Relaxed point defects in Mg2CdZn2S5 (I-4m2)

Each is one defect in a periodic cell, named by the atoms that it adds and removes. Nearby atoms may have rearranged, and its site needn't be the most stable one. Unless it was free, the lattice is the bulk crystal's, which may come from another functional.

S in place of one Mg atom (Cd9Mg17S46Zn18, charge -2), loosely relaxed in r2SCAN:
90
Lattice="11.8345 0 0 0 11.8345 0 5.9173 5.9173 14.0627" pbc="T T T"
Cd 7.89 0.015 0.022
Cd 11.771 3.914 0.049
Cd 7.846 3.956 0.018
Cd 0.012 11.81 0.016
S 3.939 5.921 1.543
S 3.941 1.926 1.614
S 11.828 1.931 1.637
S 7.912 1.968 1.636
S 11.846 5.92 1.603
S 7.917 5.961 1.587
S 3.966 9.83 1.592
S 11.859 9.832 1.602
S 7.924 9.87 1.608
Mg 5.91 5.947 2.938
Mg 5.921 1.946 3.022
Mg 1.985 1.951 3.033
Mg 2.008 5.948 2.981
Mg 9.868 5.957 3.002
Mg 2.004 9.866 3.017
Mg 5.938 9.868 3.008
Mg 9.885 9.868 3.029
Mg 9.864 1.963 3.061
S 2.025 3.97 4.401
S 5.894 3.98 4.371
S 9.895 3.982 4.425
S 5.921 7.885 4.427
S 1.993 7.898 4.454
S 9.875 7.903 4.466
S 1.994 11.821 4.479
S 5.957 11.816 4.474
S 9.884 11.825 4.49
Zn 7.861 4.016 5.641
Zn 3.975 3.951 5.744
Zn 11.902 4.007 5.69
Zn 3.971 7.905 5.758
Zn 7.875 7.898 5.756
Zn 11.853 7.934 5.763
Zn 3.984 11.832 5.773
Zn 7.93 11.81 5.832
Zn 11.845 11.848 5.799
S 7.846 13.919 6.912
S 3.964 5.921 7.038
S 7.891 5.912 7.018
S 11.862 5.943 7.017
S 3.999 13.823 7.029
S 11.945 13.891 6.969
S 7.923 9.8 7.079
S 3.973 9.858 7.051
S 11.857 9.875 7.075
Zn 9.967 14.14 8.134
Zn 5.932 5.904 8.344
Zn 9.878 5.915 8.299
Zn 5.969 13.755 8.348
Zn 13.823 5.945 8.352
Zn 5.945 9.879 8.357
Zn 13.839 9.972 8.404
Zn 13.883 13.757 8.383
Zn 9.989 9.797 8.513
S 9.25 12.201 8.966
S 5.917 7.87 9.644
S 13.809 7.912 9.629
S 13.778 11.876 9.646
S 5.95 15.762 9.627
S 13.852 15.802 9.615
S 9.924 15.861 9.639
S 9.851 7.753 9.664
S 5.903 11.812 9.693
S 10.401 11.167 10.436
Mg 15.699 11.848 11.045
Mg 7.933 15.704 11.043
Mg 7.885 7.84 11.094
Mg 11.839 7.906 11.102
Mg 15.768 7.91 11.074
Mg 8.028 11.723 11.066
Mg 11.903 15.692 11.101
Mg 15.807 15.777 11.063
S 11.892 13.722 12.417
S 7.898 5.841 12.497
S 11.867 5.878 12.481
S 15.792 5.923 12.493
S 15.76 9.869 12.501
S 7.941 13.746 12.465
S 15.821 13.826 12.495
S 7.809 9.769 12.56
S 11.852 9.78 12.559
Cd 9.89 9.814 14.032
Cd 5.974 13.781 14.033
Cd 10.005 13.801 13.972
Cd 13.755 13.843 13.998
Cd 9.9 17.722 14.061

S in place of one Mg atom (Cd9Mg17S46Zn18, charge +1, atomic moments summing to 0.7 μB), loosely relaxed in r2SCAN:
90
Lattice="11.8345 0 0 0 11.8345 0 5.9173 5.9173 14.0627" pbc="T T T"
Cd 3.941 7.895 0.047
Cd 7.878 7.894 0.041
Cd 3.951 11.83 0.019
Cd 7.884 11.83 0.02
Cd 11.834 11.834 0.012
Cd 3.918 3.932 0.066
Cd 7.883 3.935 0.057
S 3.937 1.949 1.623
S 7.89 1.952 1.619
S 11.832 1.986 1.578
S 3.938 5.918 1.617
S 7.882 5.918 1.614
S 11.828 5.916 1.576
S 11.833 9.848 1.578
S 3.94 9.873 1.616
S 7.89 9.87 1.613
Mg 1.959 1.97 3.011
Mg 5.915 1.961 3.025
Mg 9.867 1.971 3.007
Mg 1.963 5.914 3.003
Mg 5.911 5.91 3.029
Mg 9.858 5.915 3.001
Mg 1.964 9.856 3.007
Mg 5.915 9.862 3.02
Mg 9.866 9.855 3.005
S 1.982 3.946 4.442
S 9.848 3.946 4.439
S 1.984 7.883 4.439
S 9.851 7.882 4.438
S 1.976 11.83 4.446
S 9.868 11.83 4.442
S 5.918 3.932 4.464
S 5.92 7.891 4.457
S 5.921 11.828 4.469
Zn 3.949 3.953 5.739
Zn 7.888 3.951 5.742
Zn 11.832 3.996 5.68
Zn 11.836 7.836 5.676
Zn 3.953 7.876 5.732
Zn 7.887 7.876 5.735
Zn 3.944 11.829 5.731
Zn 7.903 11.831 5.724
Zn 11.839 11.83 5.699
S 3.945 5.916 7.041
S 7.892 5.915 7.043
S 11.833 5.917 7.031
S 11.833 9.823 6.956
S 3.952 9.863 7.045
S 7.889 9.868 7.041
S 3.946 13.795 7.049
S 7.895 13.792 7.049
S 11.834 13.84 6.958
Zn 9.887 9.683 8.208
Zn 13.782 9.684 8.204
Zn 9.895 13.991 8.215
Zn 13.777 13.992 8.21
Zn 5.918 5.91 8.331
Zn 9.863 5.919 8.319
Zn 13.804 5.919 8.315
Zn 5.923 9.845 8.349
Zn 5.92 13.815 8.351
S 10.049 11.828 9.445
S 13.627 11.831 9.434
S 5.915 7.882 9.629
S 9.869 7.873 9.639
S 13.793 7.874 9.636
S 5.917 11.831 9.645
S 5.917 15.777 9.631
S 9.869 15.8 9.639
S 13.795 15.8 9.637
S 11.838 11.742 10.59
Mg 7.883 7.876 11.069
Mg 11.831 7.873 11.099
Mg 15.779 7.876 11.067
Mg 7.913 11.832 11.099
Mg 15.749 11.833 11.09
Mg 7.884 15.788 11.07
Mg 11.832 15.775 11.097
Mg 15.781 15.789 11.067
S 7.894 5.915 12.492
S 11.835 5.906 12.5
S 15.775 5.915 12.49
S 7.903 9.86 12.469
S 15.739 9.862 12.465
S 7.908 13.804 12.468
S 15.749 13.803 12.464
S 11.815 9.742 12.608
S 11.825 13.886 12.576
Cd 17.735 9.87 14.04
Cd 5.909 13.798 14.041

S in place of one Mg atom (Cd9Mg17S46Zn18, charge -1, atomic moments summing to 0.7 μB), loosely relaxed in r2SCAN:
90
Lattice="11.8345 0 0 0 11.8345 0 5.9173 5.9173 14.0627" pbc="T T T"
Cd 3.944 3.882 0.011
Cd 11.791 3.937 0.014
Cd 7.881 3.963 0.013
Cd 0.003 7.894 0.005
S 3.931 1.916 1.618
S 7.903 1.965 1.605
S 11.835 1.958 1.605
S 3.934 5.903 1.563
S 7.917 5.936 1.608
S 11.846 5.917 1.595
S 3.955 9.858 1.597
S 7.92 9.887 1.598
S 11.856 9.87 1.599
Mg 1.97 1.953 3.029
Mg 5.919 1.96 3.002
Mg 9.865 1.964 3.022
Mg 1.995 5.914 2.998
Mg 5.908 5.913 2.961
Mg 9.879 5.919 3.013
Mg 1.996 9.863 3.016
Mg 5.934 9.862 2.993
Mg 9.883 9.868 3.014
S 2.003 3.945 4.436
S 9.885 3.947 4.445
S 5.921 3.954 4.41
S 2.001 7.881 4.438
S 5.911 7.875 4.409
S 9.883 7.89 4.445
S 5.928 11.827 4.437
S 1.994 11.823 4.465
S 9.889 11.832 4.461
Zn 3.976 3.94 5.746
Zn 7.884 3.97 5.699
Zn 11.874 3.956 5.729
Zn 7.876 7.86 5.689
Zn 11.871 7.88 5.729
Zn 7.899 11.829 5.716
Zn 3.969 7.898 5.752
Zn 3.971 11.834 5.765
Zn 11.859 11.837 5.762
S 3.959 5.916 7.031
S 7.9 5.918 7.027
S 11.85 5.918 7.031
S 7.853 9.827 6.968
S 11.878 9.844 7.014
S 3.974 9.859 7.039
S 3.988 13.812 7.032
S 7.865 13.831 6.974
S 11.89 13.828 7.011
Zn 9.865 9.73 8.158
Zn 9.885 13.952 8.166
Zn 5.924 5.914 8.329
Zn 9.88 5.923 8.325
Zn 13.822 5.915 8.344
Zn 5.928 9.9 8.356
Zn 13.847 9.937 8.391
Zn 13.865 13.735 8.376
Zn 5.937 13.769 8.362
S 9.521 11.843 9.21
S 5.924 7.89 9.617
S 9.868 7.899 9.613
S 13.819 7.893 9.614
S 13.806 11.842 9.63
S 5.937 15.776 9.621
S 9.885 15.778 9.614
S 13.837 15.774 9.609
S 5.957 11.831 9.692
S 10.649 11.739 10.973
Mg 15.73 11.843 11.027
Mg 7.888 7.878 11.054
Mg 11.856 7.93 11.069
Mg 15.779 7.904 11.057
Mg 11.878 15.715 11.067
Mg 7.905 15.762 11.051
Mg 15.793 15.778 11.057
Mg 8.013 11.809 11.163
S 11.85 5.902 12.439
S 7.915 5.902 12.471
S 15.799 5.924 12.477
S 7.851 9.8 12.518
S 15.77 9.868 12.479
S 7.895 13.83 12.503
S 11.879 13.827 12.528
S 15.806 13.816 12.48
S 11.834 9.779 12.581
Cd 13.801 5.932 14.045
Cd 9.926 13.812 14.037
Cd 9.907 17.728 14.047
Cd 5.942 5.917 14.057
Cd 13.818 13.824 14.057

S in place of one Cd atom (Cd8Mg18S46Zn18, charge +1, atomic moments summing to 0.6 μB), loosely relaxed in r2SCAN:
90
Lattice="11.8345 0 0 0 11.8345 0 5.9173 5.9173 14.0627" pbc="T T T"
Cd 3.947 3.979 0.007
Cd 7.884 3.976 0.007
Cd 3.945 7.869 0.006
Cd 7.884 7.866 0.006
Cd 11.833 3.895 0.067
Cd 11.832 7.924 0.076
Cd 3.974 11.839 0.087
Cd 7.855 11.838 0.083
S 11.839 1.935 1.626
S 3.934 1.994 1.589
S 7.905 1.991 1.588
S 3.939 5.924 1.611
S 7.889 5.921 1.61
S 11.832 5.906 1.603
S 7.898 9.849 1.588
S 3.926 9.85 1.591
S 11.83 9.877 1.642
Mg 1.963 1.958 3.038
Mg 5.92 1.976 3.018
Mg 9.878 1.956 3.034
Mg 1.961 5.915 3.032
Mg 5.914 5.92 3.029
Mg 9.867 5.914 3.03
Mg 1.957 9.87 3.044
Mg 5.913 9.861 3.018
Mg 9.866 9.869 3.041
S 5.918 3.942 4.45
S 5.918 11.835 4.444
S 1.967 3.939 4.458
S 9.866 3.937 4.453
S 1.967 7.888 4.462
S 5.918 7.896 4.453
S 9.861 7.888 4.457
S 1.97 11.834 4.477
S 9.86 11.833 4.472
Zn 3.942 3.941 5.736
Zn 7.895 3.94 5.736
Zn 3.942 7.892 5.739
Zn 7.893 7.893 5.742
Zn 3.944 11.835 5.742
Zn 7.892 11.836 5.745
Zn 11.831 3.943 5.751
Zn 11.829 7.896 5.753
Zn 11.83 11.838 5.766
S 3.934 5.916 7.027
S 7.895 5.915 7.028
S 11.834 5.919 7.041
S 3.937 9.862 7.031
S 7.893 9.863 7.037
S 3.936 13.806 7.032
S 7.896 13.807 7.038
S 11.836 9.861 7.056
S 11.837 13.813 7.059
Zn 5.913 5.917 8.274
Zn 9.86 5.919 8.312
Zn 13.805 5.918 8.315
Zn 5.911 9.891 8.288
Zn 9.862 9.868 8.33
Zn 13.81 9.865 8.332
Zn 5.912 13.769 8.288
Zn 9.863 13.797 8.334
Zn 13.81 13.798 8.335
S 5.915 7.898 9.566
S 9.857 7.877 9.642
S 13.807 7.874 9.643
S 5.915 11.831 9.628
S 9.85 11.832 9.64
S 13.816 11.831 9.638
S 5.917 15.768 9.564
S 9.859 15.794 9.638
S 13.805 15.793 9.641
Mg 7.854 8.024 10.974
Mg 15.81 8.016 10.975
Mg 15.809 15.645 10.971
Mg 7.857 15.656 10.975
Mg 11.831 7.912 11.065
Mg 7.878 11.84 11.075
Mg 11.833 11.839 11.054
Mg 15.787 11.831 11.075
Mg 11.831 15.766 11.064
S 7.709 5.921 12.396
S 15.95 5.912 12.391
S 11.83 5.921 12.5
S 7.872 9.87 12.504
S 11.833 9.871 12.484
S 15.794 9.863 12.504
S 7.867 13.808 12.506
S 11.832 13.807 12.484
S 15.796 13.8 12.505
S 5.911 5.874 13.52

S in place of one Zn atom (Cd9Mg18S46Zn17, charge +1, atomic moments summing to 0.7 μB), loosely relaxed in r2SCAN:
90
Lattice="11.8345 0 0 0 11.8345 0 5.9173 5.9173 14.0627" pbc="T T T"
Cd 3.964 0.024 -0.001
Cd 11.83 0.004 0.002
Cd 7.9 3.894 0.022
Cd 11.828 3.919 0.006
Cd 11.835 7.878 0.005
S 4.018 2.021 1.54
S 3.994 9.852 1.528
S 7.959 1.925 1.635
S 11.876 1.954 1.622
S 3.942 5.937 1.572
S 7.872 5.893 1.571
S 11.825 5.903 1.588
S 7.882 9.842 1.554
S 11.861 9.865 1.593
Mg 9.857 9.713 2.905
Mg 2.065 2.021 2.984
Mg 5.948 1.99 3.003
Mg 9.931 1.97 3.04
Mg 9.84 5.847 2.979
Mg 1.977 5.933 2.99
Mg 5.906 5.911 2.995
Mg 2.045 9.886 2.963
Mg 5.923 9.865 2.99
S 2.278 11.864 4.292
S 1.986 3.978 4.441
S 5.927 3.951 4.443
S 9.813 7.827 4.415
S 1.97 7.919 4.426
S 5.905 7.894 4.422
S 6.001 11.841 4.426
S 9.867 3.914 4.47
S 9.755 11.647 4.533
Zn 11.811 7.747 5.592
Zn 3.955 3.948 5.732
Zn 7.878 3.949 5.748
Zn 11.861 3.98 5.732
Zn 3.952 7.878 5.721
Zn 7.843 7.867 5.729
S 11.586 11.44 5.657
Zn 4.041 11.874 5.731
Zn 7.753 11.844 5.908
S 11.635 9.818 6.946
S 3.952 5.926 7.023
S 7.878 5.919 7.033
S 11.829 5.948 7.036
S 3.966 9.874 6.99
S 3.981 13.827 7.038
S 7.816 9.831 7.058
S 7.898 13.831 7.074
S 11.846 13.967 7.122
Zn 5.912 5.91 8.331
Zn 9.846 5.934 8.308
Zn 13.819 5.931 8.298
Zn 13.844 13.854 8.315
Zn 5.867 9.84 8.382
Zn 9.664 9.894 8.444
Zn 13.968 9.917 8.372
Zn 5.918 13.834 8.361
Zn 9.877 13.866 8.355
S 5.896 7.875 9.641
S 9.851 7.907 9.62
S 13.769 7.937 9.561
S 5.904 11.835 9.625
S 9.848 11.865 9.629
S 13.801 11.861 9.596
S 5.922 15.796 9.639
S 9.85 15.832 9.64
S 13.828 15.821 9.618
Mg 15.745 7.892 11.048
Mg 11.838 11.838 11.049
Mg 11.845 15.812 11.038
Mg 7.872 7.886 11.075
Mg 11.827 7.918 11.054
Mg 7.865 11.85 11.073
Mg 15.774 11.838 11.069
Mg 7.885 15.8 11.077
Mg 15.785 15.79 11.067
S 11.842 13.822 12.431
S 7.893 5.93 12.497
S 11.847 5.947 12.457
S 15.777 5.931 12.477
S 7.879 9.869 12.474
S 11.863 9.878 12.471
S 15.772 9.854 12.477
S 7.881 13.818 12.478
S 15.781 13.811 12.477
Cd 9.871 9.902 14.028
Cd 9.88 13.801 14.023
Cd 13.79 13.77 14.033
Cd 13.803 5.913 14.05

Mg in place of one S atom (Cd9Mg19S44Zn18, charge +4), relaxed in r2SCAN:
90
Lattice="11.8345 0 0 0 11.8345 0 5.9173 5.9173 14.0627" pbc="T T T"
S 3.891 5.92 1.495
S 7.927 5.932 1.499
S 11.826 5.905 1.54
S 3.901 9.846 1.502
S 7.937 9.852 1.501
S 11.833 9.879 1.541
S 3.968 1.966 1.58
S 7.87 1.974 1.582
S 11.84 1.973 1.583
Mg 5.91 5.428 2.564
Mg 5.919 10.336 2.571
Mg 1.947 5.84 2.929
Mg 9.873 5.841 2.931
Mg 1.953 9.934 2.93
Mg 9.882 9.939 2.934
Mg 1.977 1.972 2.982
Mg 5.918 1.966 3.016
Mg 9.865 1.975 2.979
S 1.885 7.887 4.303
S 9.953 7.889 4.304
S 1.98 3.949 4.438
S 9.859 3.948 4.441
S 5.918 3.969 4.438
S 1.979 11.828 4.435
S 5.92 11.801 4.441
S 9.864 11.834 4.439
Zn 3.93 3.894 5.667
Zn 7.908 3.899 5.668
Zn 11.84 3.924 5.715
Zn 11.839 7.887 5.693
Zn 3.927 11.884 5.666
Zn 7.913 11.887 5.665
Zn 11.842 11.862 5.718
Zn 3.219 7.893 6.034
Zn 8.616 7.896 6.035
S 11.841 5.928 6.977
S 4.055 5.984 6.988
S 7.779 5.99 6.994
S 4.059 9.799 6.994
S 7.779 9.801 6.999
S 11.839 9.851 6.975
S 3.957 13.807 7.002
S 7.879 13.808 6.996
S 11.832 13.811 7.007
Mg 5.912 7.9 7.065
Zn 5.92 13.811 8.255
Zn 9.867 13.812 8.279
Zn 13.797 13.81 8.279
Zn 9.937 5.899 8.352
Zn 13.744 5.901 8.355
Zn 9.938 9.876 8.357
Zn 13.737 9.873 8.36
Zn 5.919 5.7 8.564
Zn 5.923 10.084 8.582
S 5.92 7.89 9.577
S 9.862 7.887 9.561
S 13.807 7.887 9.566
S 9.84 11.836 9.558
S 13.824 11.834 9.559
S 9.841 15.783 9.563
S 13.824 15.781 9.562
S 5.915 11.969 9.708
S 5.914 15.657 9.705
Mg 11.834 7.889 11.044
Mg 11.832 11.818 10.991
Mg 11.833 15.796 10.994
Mg 7.939 7.89 11.054
Mg 15.732 7.892 11.055
Mg 7.941 11.857 11.089
Mg 15.724 11.856 11.088
Mg 7.939 15.76 11.089
Mg 15.725 15.764 11.088
S 7.868 5.928 12.427
S 11.839 5.913 12.439
S 15.808 5.931 12.427
S 7.862 9.853 12.425
S 11.836 9.866 12.436
S 15.805 9.854 12.426
S 11.826 13.806 12.371
S 7.882 13.809 12.479
S 15.774 13.81 12.476
Cd 5.922 5.941 14.043
Cd 9.836 5.955 13.984
Cd 13.843 5.963 13.986
Cd 5.917 9.842 14.045
Cd 9.83 9.808 13.979
Cd 13.84 9.819 13.984
Cd 9.892 13.802 13.96
Cd 13.763 13.81 13.957
Cd 17.744 13.809 14.051

Mg in place of one S atom (Cd9Mg19S44Zn18, charge -2), loosely relaxed in r2SCAN:
90
Lattice="11.8345 0 0 0 11.8345 0 5.9173 5.9173 14.0627" pbc="T T T"
Cd 11.801 3.943 0.046
Cd 7.893 7.891 0.026
Cd 11.755 7.896 -0.001
Cd 11.802 11.841 0.042
S 7.814 1.96 1.523
S 4.005 5.97 1.493
S 4.013 9.815 1.503
S 3.926 1.964 1.554
S 11.794 1.973 1.629
S 7.935 5.911 1.618
S 11.811 5.935 1.606
S 7.949 9.87 1.625
S 11.819 9.854 1.608
Mg 9.749 1.967 2.943
Mg 2.033 5.994 2.904
Mg 2.039 9.807 2.912
Mg 1.978 1.973 3.031
Mg 5.879 1.966 3.007
Mg 5.924 5.924 2.994
Mg 5.935 9.852 2.999
Mg 9.887 5.853 3.105
Mg 9.9 9.943 3.114
S 2.16 4.051 4.253
S 2.141 11.743 4.271
S 5.95 3.954 4.405
S 1.984 7.896 4.405
S 5.915 7.886 4.439
S 9.85 7.895 4.443
S 5.953 11.82 4.412
S 9.839 3.834 4.501
S 9.874 11.957 4.53
Zn 3.993 3.907 5.711
Zn 11.848 7.89 5.715
Zn 3.984 11.872 5.713
Zn 7.849 3.893 5.782
Zn 3.933 7.892 5.755
Zn 7.882 7.895 5.769
Zn 7.859 11.899 5.787
Mg 10.784 13.859 6.032
Zn 12.574 4.017 6.213
Zn 12.493 11.78 6.215
S 3.937 5.916 7.023
S 7.888 5.914 7.039
S 3.937 9.864 7.025
S 7.893 9.873 7.042
S 3.823 13.807 6.981
S 11.847 6.053 7.085
S 11.846 9.726 7.095
S 7.767 13.812 7.108
Zn 13.016 13.808 7.396
Zn 5.899 5.902 8.321
Zn 5.9 9.876 8.316
Zn 5.749 13.804 8.253
Zn 9.868 5.887 8.359
Zn 13.81 5.918 8.41
Zn 9.867 9.875 8.37
Zn 13.815 9.86 8.412
Zn 10.115 13.787 8.422
S 13.734 15.747 9.541
S 5.916 7.891 9.623
S 5.846 11.833 9.621
S 13.744 11.852 9.559
S 5.845 15.776 9.62
S 9.845 7.88 9.653
S 13.852 7.886 9.692
S 9.779 11.755 9.75
S 9.775 15.848 9.741
Mg 11.844 11.809 11.002
Mg 15.663 11.838 10.987
Mg 11.836 15.79 10.992
Mg 15.656 15.763 10.976
Mg 7.878 7.889 11.066
Mg 11.838 7.886 11.05
Mg 15.81 7.884 11.1
Mg 7.791 11.818 11.078
Mg 7.792 15.798 11.072
S 11.892 13.804 12.431
S 7.836 5.932 12.516
S 11.826 5.908 12.47
S 15.778 5.88 12.481
S 7.835 9.846 12.517
S 11.827 9.856 12.479
S 15.777 9.884 12.487
S 7.817 13.809 12.487
S 15.74 13.805 12.453
Cd 9.89 13.813 13.92
Cd 9.854 5.912 14.039
Cd 9.852 9.857 14.046
Cd 13.792 9.888 14.049
Cd 13.791 17.71 14.037

Mg in place of one S atom (Cd9Mg19S44Zn18, charge -4), loosely relaxed in r2SCAN:
90
Lattice="11.8345 0 0 0 11.8345 0 5.9173 5.9173 14.0627" pbc="T T T"
Cd 4.01 7.987 0.003
Cd 7.968 7.952 0.004
Cd 7.328 0.093 0.123
Cd 3.198 0.222 0.512
Cd 0.254 3.117 0.471
Mg 0.571 11.784 1.029
S 11.857 5.727 1.531
S 8.039 2.051 1.622
S 3.966 5.998 1.576
S 7.919 5.976 1.584
S 7.941 9.92 1.583
S 12.037 9.46 1.714
S 4.163 9.823 1.679
S 4.186 2.294 1.827
Mg 10.497 1.796 2.751
Mg 1.865 1.911 2.817
Mg 10.019 10.032 2.878
Mg 1.955 5.901 2.963
Mg 5.932 5.937 2.99
Mg 9.944 5.918 2.971
Mg 6.136 2.078 3.125
Mg 2.167 9.847 3.055
Mg 6.059 9.854 3.102
S 9.913 3.886 4.339
S 2.036 3.933 4.424
S 9.877 7.95 4.376
S 6.011 4.046 4.539
S 2.043 7.849 4.493
S 5.979 7.873 4.508
S 2.083 11.816 4.511
S 6.001 11.868 4.497
S 9.865 11.866 4.469
Zn 11.862 3.961 5.622
Zn 11.876 11.874 5.649
Zn 3.965 3.98 5.72
Zn 8.036 3.987 5.727
Zn 11.839 7.908 5.685
Zn 3.988 7.872 5.785
Zn 7.981 7.899 5.753
Zn 4.005 11.85 5.766
Zn 7.969 11.841 5.791
S 11.814 5.927 6.992
S 11.812 9.893 6.977
S 3.982 13.84 7.03
S 11.832 13.844 6.974
S 3.969 5.921 7.086
S 7.945 5.942 7.071
S 3.984 9.865 7.052
S 7.908 9.856 7.081
S 7.941 13.849 7.052
Zn 13.776 9.918 8.25
Zn 13.787 13.853 8.25
Zn 13.777 5.952 8.313
Zn 5.948 13.831 8.31
Zn 9.918 13.847 8.337
Zn 5.954 5.938 8.365
Zn 9.897 5.949 8.377
Zn 9.894 9.845 8.355
Zn 5.934 9.854 8.369
S 13.676 7.978 9.524
S 5.872 7.904 9.64
S 5.965 11.865 9.609
S 9.92 11.854 9.612
S 13.812 11.895 9.55
S 5.892 15.772 9.603
S 13.739 15.78 9.564
S 9.827 7.903 9.681
S 9.891 15.8 9.657
Mg 15.652 8.014 10.995
Mg 15.781 11.916 11.009
Mg 15.739 15.869 11.026
Mg 7.946 11.776 11.066
Mg 11.891 11.873 11.057
Mg 7.864 15.814 11.067
Mg 7.81 7.813 11.179
Mg 11.799 7.86 11.159
Mg 11.84 15.957 11.166
S 14.845 5.989 12.072
S 7.35 5.828 12.397
S 15.809 9.984 12.366
S 7.982 13.784 12.428
S 15.841 13.895 12.446
S 7.929 9.852 12.476
S 11.907 9.91 12.482
S 11.915 13.876 12.455
S 11.255 5.992 12.658
Cd 16.254 6.876 14.025
Cd 13.955 9.907 14.031
Cd 6.009 13.571 14.016
Cd 9.875 9.881 14.054

Mg in place of one S atom (Cd9Mg19S44Zn18, charge +1, atomic moments summing to 0.4 μB), relaxed in r2SCAN:
90
Lattice="11.8345 0 0 0 11.8345 0 5.9173 5.9173 14.0627" pbc="T T T"
Cd 11.843 0.527 0.073
Cd 11.848 3.376 0.097
Cd 0.041 7.878 0.058
S 3.697 1.974 1.467
S 11.869 5.709 1.47
S 11.869 10.055 1.465
S 4 5.9 1.571
S 7.937 5.926 1.573
S 4 9.884 1.568
S 7.937 9.856 1.571
S 8.029 1.975 1.722
Mg 10.559 1.98 2.635
Mg 5.688 1.973 2.728
Mg 1.977 5.899 2.928
Mg 9.941 5.893 2.934
Mg 1.978 9.884 2.924
Mg 9.941 9.889 2.93
Mg 1.776 1.981 3.023
Mg 5.972 5.914 2.975
Mg 5.971 9.865 2.972
Mg 8.108 1.976 4.279
S 6.048 3.842 4.373
S 9.87 3.853 4.38
S 2.042 3.964 4.418
S 1.993 7.892 4.354
S 5.963 7.892 4.412
S 9.926 7.892 4.369
S 2.036 11.823 4.408
S 6.046 11.938 4.368
S 9.87 11.931 4.373
Zn 3.999 3.935 5.714
Zn 11.91 3.921 5.712
Zn 3.957 7.896 5.67
Zn 7.954 7.895 5.654
Zn 11.889 7.892 5.692
Zn 3.994 11.852 5.705
Zn 11.907 11.873 5.706
Zn 7.954 4.171 5.847
Zn 7.948 11.612 5.842
S 7.957 13.806 6.935
S 3.999 5.921 6.966
S 11.866 5.908 6.976
S 3.997 9.87 6.966
S 11.869 9.882 6.969
S 3.992 13.807 6.987
S 11.889 13.811 7.018
S 7.935 6.022 7.089
S 7.938 9.764 7.089
Zn 5.901 5.941 8.344
Zn 9.958 5.926 8.349
Zn 13.852 5.903 8.273
Zn 5.903 9.845 8.341
Zn 9.964 9.848 8.347
Zn 13.851 9.88 8.275
Zn 5.933 13.808 8.291
Zn 9.941 13.802 8.331
Zn 13.866 13.802 8.329
S 13.838 7.891 9.545
S 5.919 7.893 9.624
S 9.928 7.889 9.634
S 5.958 11.847 9.573
S 9.892 11.831 9.612
S 13.862 11.827 9.602
S 5.957 15.769 9.571
S 9.894 15.775 9.61
S 13.86 15.784 9.594
Mg 7.923 7.89 11.04
Mg 11.887 11.825 11.046
Mg 11.889 15.793 11.044
Mg 11.91 7.892 11.051
Mg 15.763 7.89 11.053
Mg 7.9 11.836 11.062
Mg 15.838 11.822 11.066
Mg 7.902 15.765 11.057
Mg 15.834 15.78 11.056
S 7.835 5.912 12.435
S 7.83 9.858 12.448
S 11.883 5.931 12.495
S 15.812 5.919 12.461
S 15.821 9.85 12.475
S 11.883 9.853 12.496
S 7.923 13.802 12.493
S 11.881 13.81 12.453
S 15.851 13.803 12.471
Cd 9.818 9.916 13.96
Cd 13.864 13.807 14.02
Cd 9.817 17.704 13.958
Cd 13.884 9.879 14.057
Cd 9.917 13.808 14.053
Cd 13.884 17.739 14.058

Mg in place of one S atom (Cd9Mg19S44Zn18, charge +3, atomic moments summing to 0.3 μB), relaxed in r2SCAN:
90
Lattice="11.8345 0 0 0 11.8345 0 5.9173 5.9173 14.0627" pbc="T T T"
S 3.929 5.928 1.541
S 7.9 5.932 1.543
S 11.832 5.896 1.517
S 3.932 9.846 1.546
S 7.9 9.851 1.546
S 11.834 9.89 1.518
S 3.951 1.97 1.576
S 7.887 1.974 1.576
S 11.835 1.975 1.575
Mg 5.914 5.669 2.795
Mg 5.916 10.098 2.806
Mg 1.947 5.847 2.924
Mg 9.884 5.847 2.924
Mg 1.948 9.932 2.925
Mg 9.886 9.931 2.926
Mg 1.97 1.972 2.981
Mg 5.919 1.968 2.986
Mg 9.867 1.974 2.985
S 1.857 7.889 4.289
S 9.979 7.889 4.292
S 1.974 3.948 4.428
S 5.919 3.951 4.447
S 9.866 3.95 4.434
S 1.974 11.832 4.43
S 9.864 11.831 4.433
S 5.92 11.824 4.453
Zn 3.924 3.911 5.68
Zn 7.912 3.905 5.683
Zn 11.841 3.93 5.718
Zn 11.837 7.891 5.728
Zn 3.924 11.874 5.685
Zn 7.915 11.876 5.69
Zn 11.839 11.852 5.718
Zn 3.438 7.889 5.81
Zn 8.402 7.888 5.816
Mg 5.919 7.893 6.833
S 11.837 5.925 6.986
S 3.99 5.955 7.005
S 7.846 5.952 7.006
S 3.987 9.825 7.005
S 7.847 9.825 7.007
S 11.836 9.857 6.989
S 3.946 13.811 7.005
S 7.885 13.81 7.013
S 11.835 13.808 7.008
Zn 13.748 5.905 8.349
Zn 5.913 13.811 8.265
Zn 9.873 13.811 8.292
Zn 13.796 13.81 8.293
Zn 9.926 5.908 8.35
Zn 9.924 9.863 8.354
Zn 13.748 9.863 8.353
Zn 5.917 5.718 8.478
Zn 5.914 10.069 8.476
S 5.915 7.894 9.501
S 9.873 7.885 9.585
S 13.801 7.885 9.581
S 9.851 11.835 9.573
S 13.813 11.835 9.575
S 9.852 15.781 9.579
S 13.814 15.78 9.58
S 5.917 11.933 9.682
S 5.917 15.688 9.682
Mg 7.913 7.89 11.022
Mg 15.755 7.891 11.024
Mg 11.831 11.827 11.013
Mg 11.832 15.789 11.017
Mg 11.838 7.89 11.057
Mg 7.935 11.845 11.078
Mg 15.731 11.846 11.076
Mg 7.933 15.77 11.079
Mg 15.733 15.77 11.078
S 7.887 5.934 12.431
S 15.789 5.934 12.431
S 7.883 9.846 12.43
S 15.787 9.848 12.43
S 11.835 9.87 12.449
S 11.829 13.807 12.411
S 11.837 5.911 12.451
S 7.891 13.807 12.472
S 15.769 13.808 12.471
Cd 9.855 5.94 14.016
Cd 13.821 5.945 14.017
Cd 5.922 5.954 14.019
Cd 5.919 9.832 14.02
Cd 9.852 9.833 14.014
Cd 13.82 9.837 14.015
Cd 5.912 13.81 14.037
Cd 9.88 13.806 13.996
Cd 13.778 13.811 13.995
